Relaxed crystal structures

BaSrAuSi3 (Fmmm), relaxed in r2SCAN:
{"group": "Fmmm", "cell": {"a": 8.45, "b": 9.748, "c": 14.563}, "sites": [["Ba", "8h", 0, 0.2478, 0], ["Sr", "8f", 0.25, 0.25, 0.25], ["Au", "8i", 0, 0, 0.3314], ["Si", "8i", 0, 0, 0.1636], ["Si", "16n", 0.2457, 0, 0.0827]]}

RaSrAuSi3 (Fmmm), relaxed in r2SCAN:
{"group": "Fmmm", "cell": {"a": 8.503, "b": 9.989, "c": 14.626}, "sites": [["Ra", "8h", 0, 0.2498, 0], ["Sr", "8f", 0.25, 0.25, 0.25], ["Au", "8i", 0, 0, 0.3307], ["Si", "8i", 0, 0, 0.1643], ["Si", "16n", 0.2449, 0, 0.0837]]}

BaSrAuGe3 (Fmmm), relaxed in r2SCAN:
{"group": "Fmmm", "cell": {"a": 8.753, "b": 9.65, "c": 15.089}, "sites": [["Ba", "8h", 0, 0.2479, 0], ["Sr", "8f", 0.25, 0.25, 0.25], ["Au", "8i", 0, 0, 0.3313], ["Ge", "8i", 0, 0, 0.1655], ["Ge", "16n", 0.2487, 0, 0.0838]]}

SrLaAuSi3 (Fmmm), relaxed in r2SCAN:
{"group": "Fmmm", "cell": {"a": 8.333, "b": 9.093, "c": 14.487}, "sites": [["Sr", "8f", 0.25, 0.25, 0.25], ["La", "8h", 0, 0.2428, 0], ["Au", "8i", 0, 0, 0.3325], ["Si", "8i", 0, 0, 0.1622], ["Si", "16n", 0.2466, 0, 0.0809]]}

CaLaAuSi3 (Fmmm), relaxed in r2SCAN:
{"group": "Fmmm", "cell": {"a": 8.263, "b": 8.847, "c": 14.355}, "sites": [["Ca", "8f", 0.25, 0.25, 0.25], ["La", "8h", 0, 0.2444, 0], ["Au", "8i", 0, 0, 0.3306], ["Si", "8i", 0, 0, 0.1632], ["Si", "16n", 0.247, 0, 0.082]]}

Ca2AuSi3 (Fmmm), relaxed in r2SCAN:
{"group": "Fmmm", "cell": {"a": 8.216, "b": 8.71, "c": 14.238}, "sites": [["Ca", "8f", 0.25, 0.25, 0.25], ["Ca", "8h", 0, 0.2488, 0], ["Au", "8i", 0, 0, 0.3335], ["Si", "8i", 0, 0, 0.1635], ["Si", "16n", 0.2457, 0, 0.0816]]}

La2AuSi3 (Fmmm), relaxed in r2SCAN:
{"group": "Fmmm", "cell": {"a": 8.329, "b": 8.99, "c": 14.414}, "sites": [["La", "8f", 0.25, 0.25, 0.25], ["La", "8h", 0, 0.2435, 0], ["Au", "8i", 0, 0, 0.3337], ["Si", "8i", 0, 0, 0.164], ["Si", "16n", 0.2463, 0, 0.0819]]}
